Relaxed structures: I4/mmm Sr4P2O(001) on Fd-3m Si(111)

5 cells of Sr4P2O(001) on 9 of Si(111), with [1-10] along [1-21]; the film is strained by +1.9% and −1.9% in the plane and +0.2% along its normal. The learned potential PET-MAD placed the film on the substrate, for up to three pairs of terminations. DFT then relaxed up to 6 Å on each side of the interface, with the rest of the substrate held and the rest of the film rigid, and the same atoms of each slab alone.

The interface (9 H, 15 O, 30 P, 144 Si and 60 Sr atoms), relaxed in r2SCAN+rVV10:
258
Lattice="0 6.6516 0 -17.2813 -3.3258 0 0 0 61.44" pbc="T T F"
H -17.27 -3.32 6.815
H -15.35 0.006 6.815
H -11.509 0.006 6.815
H -7.669 0.006 6.815
H -3.829 0.006 6.815
H -13.43 3.332 6.815
H -9.589 3.332 6.815
H -5.749 3.332 6.815
H -1.909 3.332 6.815
Si -17.273 -3.322 8.309
Si -15.352 0.004 8.309
Si -11.512 0.004 8.309
Si -7.672 0.004 8.309
Si -3.832 0.004 8.309
Si -13.432 3.33 8.309
Si -9.592 3.33 8.309
Si -5.752 3.33 8.309
Si -1.911 3.33 8.309
Si -15.354 -2.215 9.065
Si -11.513 -2.215 9.065
Si -17.274 1.111 9.065
Si -13.433 1.111 9.065
Si -9.593 1.111 9.065
Si -5.753 1.111 9.065
Si -1.912 1.111 9.065
Si -7.673 4.437 9.065
Si -3.833 4.437 9.065
Si -15.352 -2.214 11.414
Si -11.512 -2.214 11.414
Si -17.272 1.112 11.414
Si -13.432 1.112 11.414
Si -9.591 1.112 11.414
Si -5.751 1.112 11.414
Si -1.911 1.112 11.414
Si -7.671 4.438 11.414
Si -3.831 4.438 11.414
Si -17.272 -1.106 12.194
Si -13.431 -1.106 12.194
Si -9.591 -1.106 12.194
Si -5.751 -1.106 12.194
Si -15.352 2.22 12.194
Si -11.511 2.22 12.194
Si -7.671 2.22 12.194
Si -3.831 2.22 12.194
Si -1.911 5.546 12.194
Si -13.441 -1.109 14.541
Si -9.601 -1.109 14.541
Si -5.76 -1.109 14.541
Si -15.361 2.217 14.541
Si -11.521 2.217 14.541
Si -7.681 2.217 14.541
Si -3.84 2.217 14.541
Si 0 2.217 14.541
Si -1.92 5.543 14.541
Si -15.361 0 15.325
Si -11.521 0 15.325
Si -7.681 0 15.325
Si -3.84 0 15.325
Si 0 0 15.325
Si -13.441 3.326 15.325
Si -9.601 3.326 15.325
Si -5.76 3.326 15.325
Si -1.92 3.326 15.325
Si -15.361 0 17.676
Si -11.521 0 17.676
Si -7.681 0 17.676
Si -3.84 0 17.676
Si 0 0 17.676
Si -13.441 3.326 17.676
Si -9.601 3.326 17.676
Si -5.76 3.326 17.676
Si -1.92 3.326 17.676
Si -15.361 -2.217 18.46
Si -11.521 -2.217 18.46
Si -13.441 1.109 18.46
Si -9.601 1.109 18.46
Si -5.76 1.109 18.46
Si -1.92 1.109 18.46
Si -7.681 4.434 18.46
Si -3.84 4.434 18.46
Si 0 4.434 18.46
Si -15.361 -2.217 20.812
Si -11.521 -2.217 20.812
Si -13.441 1.109 20.812
Si -9.601 1.109 20.812
Si -5.76 1.109 20.812
Si -1.92 1.109 20.812
Si -7.681 4.434 20.812
Si -3.84 4.434 20.812
Si 0 4.434 20.812
Si -13.441 -1.109 21.596
Si -9.601 -1.109 21.596
Si -5.76 -1.109 21.596
Si -15.361 2.217 21.596
Si -11.521 2.217 21.596
Si -7.681 2.217 21.596
Si -3.84 2.217 21.596
Si 0 2.217 21.596
Si -1.92 5.543 21.596
Si -13.441 -1.109 23.947
Si -9.601 -1.109 23.947
Si -5.76 -1.109 23.947
Si -15.361 2.217 23.947
Si -11.521 2.217 23.947
Si -7.681 2.217 23.947
Si -3.84 2.217 23.947
Si 0 2.217 23.947
Si -1.92 5.543 23.947
Si -15.361 0 24.731
Si -11.521 0 24.731
Si -7.681 0 24.731
Si -3.84 0 24.731
Si 0 0 24.731
Si -13.441 3.326 24.731
Si -9.601 3.326 24.731
Si -5.76 3.326 24.731
Si -1.92 3.326 24.731
Si -15.322 -0.01 27.083
Si -11.534 0.036 27.119
Si -7.7 0.001 27.078
Si -3.907 -0.004 27.074
Si -17.226 3.322 27.075
Si -13.436 3.325 27.076
Si -5.807 3.313 27.078
Si -9.595 3.357 27.121
Si -1.928 3.365 27.077
Si -1.926 1.093 27.639
Si -17.234 1.096 27.828
Si -3.902 4.425 27.837
Si -15.308 -2.211 27.919
Si -11.55 -2.192 27.855
Si -13.464 1.143 27.949
Si -9.583 1.13 27.883
Si -5.826 1.114 27.915
Si -7.662 4.468 27.939
Si -1.932 0.959 29.91
Si -17.271 0.942 30.163
Si -9.58 1.036 30.229
Si -3.887 4.285 30.176
Si -11.577 4.361 30.189
Si -15.367 -2.198 30.306
Si -5.775 1.138 30.3
Si -7.701 4.528 30.333
Si -13.426 1.187 30.351
Si -1.933 5.38 30.524
Si -0.15 2.045 30.87
Si -3.715 2.053 30.863
Si -9.764 -1.181 31.077
Si -11.366 2.199 31.111
Si -5.598 -1.051 31.208
Si -13.355 -1.016 31.181
Si -15.57 2.253 31.19
Si -7.774 2.337 31.163
Sr -7.963 -0.188 33.023
Sr -1.964 0.078 33.085
Sr -13.264 2.889 33.092
Sr -16.078 -0.463 33.273
Sr -5.032 2.923 33.273
P -13.029 -0.66 33.478
P -8.067 2.734 33.471
P -5.12 -0.626 33.592
P -16.105 2.649 33.575
P -1.94 2.857 34.147
Sr -10.484 4.404 34.225
O -8.858 -0.554 35.321
O -12.309 2.803 35.389
Sr -10.605 1.101 35.659
Sr -14.113 1.185 35.925
Sr -7.218 4.395 35.908
Sr -13.868 -2.092 36.038
Sr -7.049 1.107 35.981
Sr -0.172 1.129 36.032
Sr -3.659 4.544 35.962
Sr -0.294 4.455 35.975
O -15.743 -0.524 36.096
Sr -3.574 1.229 36.082
O -5.391 2.817 36.097
O -1.928 6.173 36.239
P -12.289 -0.508 38.078
P -5.376 -0.508 38.078
P -15.745 2.817 38.078
P -8.832 2.817 38.078
P -1.92 2.817 38.078
Sr -15.745 -0.508 38.715
Sr -8.832 -0.508 38.715
Sr -12.289 2.818 38.715
Sr -5.376 2.817 38.715
Sr -1.92 6.143 38.715
Sr -12.289 -0.508 41.111
Sr -5.376 -0.508 41.111
Sr -15.745 2.817 41.111
Sr -8.832 2.817 41.111
Sr -1.92 2.817 41.111
P -15.745 -0.508 41.748
P -8.832 -0.508 41.748
P -12.289 2.818 41.748
P -5.376 2.817 41.748
P -1.92 6.143 41.748
Sr -14.017 -2.171 43.906
O -12.289 -0.508 43.906
O -5.376 -0.508 43.906
Sr -14.017 1.155 43.906
Sr -10.561 1.155 43.906
Sr -7.104 1.155 43.906
Sr -3.648 1.155 43.906
Sr -0.192 1.155 43.906
O -15.745 2.817 43.906
O -8.832 2.817 43.906
O -1.92 2.817 43.906
Sr -10.561 4.48 43.906
Sr -7.104 4.48 43.906
Sr -3.648 4.48 43.906
Sr -0.192 4.48 43.906
P -15.745 -0.508 46.065
P -8.832 -0.508 46.065
P -12.289 2.818 46.065
P -5.376 2.817 46.065
P -1.92 6.143 46.065
Sr -12.289 -0.508 46.702
Sr -5.376 -0.508 46.702
Sr -15.745 2.817 46.702
Sr -8.832 2.817 46.702
Sr -1.92 2.817 46.702
Sr -15.745 -0.508 49.097
Sr -8.832 -0.508 49.097
Sr -12.289 2.818 49.097
Sr -5.376 2.817 49.097
Sr -1.92 6.143 49.097
P -12.289 -0.508 49.734
P -5.376 -0.508 49.734
P -15.745 2.817 49.734
P -8.832 2.817 49.734
P -1.92 2.817 49.734
Sr -14.014 -2.169 51.932
Sr -14.011 1.156 51.931
Sr -10.558 1.157 51.932
Sr -7.099 1.156 51.931
Sr -3.645 1.157 51.932
Sr -0.186 1.156 51.931
Sr -10.555 4.482 51.931
Sr -7.101 4.482 51.932
Sr -3.643 4.482 51.931
Sr -0.189 4.482 51.932
O -15.739 -0.509 52.039
O -8.826 -0.509 52.039
O -12.282 2.817 52.039
O -5.37 2.817 52.039
O -1.914 6.143 52.039
P -12.281 -0.513 54.074
P -5.369 -0.513 54.074
P -15.738 2.812 54.074
P -8.825 2.812 54.074
P -1.912 2.812 54.074
Sr -15.745 -0.5 54.638
Sr -8.833 -0.5 54.638
Sr -12.289 2.826 54.638
Sr -5.376 2.826 54.638
Sr -1.92 6.151 54.638

The strained slab of I4/mmm Sr4P2O(001) alone (15 O, 30 P and 60 Sr atoms), relaxed in r2SCAN+rVV10:
105
Lattice="0 6.6516 0 -17.2813 -3.3258 0 0 0 34.56" pbc="T T F"
Sr -15.76 -0.525 6.571
Sr -8.853 -0.517 6.57
Sr -12.286 2.826 6.572
Sr -5.374 2.811 6.569
Sr -1.929 6.15 6.573
P -12.292 -0.516 7.128
P -5.378 -0.508 7.127
P -15.755 2.822 7.129
P -8.846 2.817 7.127
P -1.926 2.808 7.129
O -15.753 -0.512 9.123
O -8.84 -0.511 9.123
O -12.296 2.816 9.125
O -5.383 2.814 9.121
O -1.928 6.141 9.127
Sr -14.028 1.156 9.247
Sr -14.021 -2.171 9.261
Sr -10.575 1.146 9.257
Sr -3.661 1.146 9.263
Sr -7.121 1.162 9.251
Sr -0.202 1.154 9.265
Sr -10.563 4.473 9.266
Sr -7.103 4.487 9.253
Sr -3.65 4.472 9.255
Sr -0.197 4.48 9.253
P -12.297 -0.511 11.463
P -5.385 -0.511 11.463
P -15.754 2.815 11.463
P -8.841 2.815 11.463
P -1.928 2.815 11.463
Sr -15.754 -0.511 12.101
Sr -8.841 -0.511 12.101
Sr -12.297 2.815 12.101
Sr -5.385 2.815 12.101
Sr -1.928 6.141 12.101
Sr -12.297 -0.511 14.496
Sr -5.385 -0.511 14.496
Sr -15.754 2.815 14.496
Sr -8.841 2.815 14.496
Sr -1.928 2.815 14.496
P -15.754 -0.511 15.133
P -8.841 -0.511 15.133
P -12.297 2.815 15.133
P -5.385 2.815 15.133
P -1.928 6.141 15.133
Sr -14.025 -2.174 17.292
O -12.297 -0.511 17.292
O -5.385 -0.511 17.292
Sr -14.025 1.152 17.292
Sr -10.569 1.152 17.292
Sr -7.113 1.152 17.292
Sr -3.657 1.152 17.292
Sr -0.2 1.152 17.292
O -15.754 2.815 17.292
O -8.841 2.815 17.292
O -1.928 2.815 17.292
Sr -10.569 4.478 17.292
Sr -7.113 4.478 17.292
Sr -3.657 4.478 17.292
Sr -0.2 4.478 17.292
P -15.754 -0.511 19.45
P -8.841 -0.511 19.45
P -12.297 2.815 19.45
P -5.385 2.815 19.45
P -1.928 6.141 19.45
Sr -12.297 -0.511 20.087
Sr -5.385 -0.511 20.087
Sr -15.754 2.815 20.087
Sr -8.841 2.815 20.087
Sr -1.928 2.815 20.087
Sr -15.754 -0.511 22.483
Sr -8.841 -0.511 22.483
Sr -12.297 2.815 22.483
Sr -5.385 2.815 22.483
Sr -1.928 6.141 22.483
P -12.297 -0.511 23.12
P -5.385 -0.511 23.12
P -15.754 2.815 23.12
P -8.841 2.815 23.12
P -1.928 2.815 23.12
Sr -14.022 -2.172 25.317
Sr -14.02 1.153 25.316
Sr -10.566 1.154 25.317
Sr -7.108 1.153 25.316
Sr -3.654 1.154 25.317
Sr -0.195 1.153 25.316
Sr -10.564 4.479 25.316
Sr -7.11 4.48 25.317
Sr -3.651 4.479 25.316
Sr -0.197 4.48 25.317
O -15.747 -0.512 25.424
O -8.835 -0.512 25.424
O -12.291 2.814 25.424
O -5.379 2.814 25.424
O -1.922 6.14 25.424
P -12.29 -0.516 27.46
P -5.377 -0.516 27.46
P -15.746 2.81 27.46
P -8.833 2.81 27.46
P -1.921 2.81 27.46
Sr -15.754 -0.503 28.023
Sr -8.841 -0.503 28.023
Sr -12.297 2.823 28.023
Sr -5.385 2.823 28.023
Sr -1.929 6.149 28.023
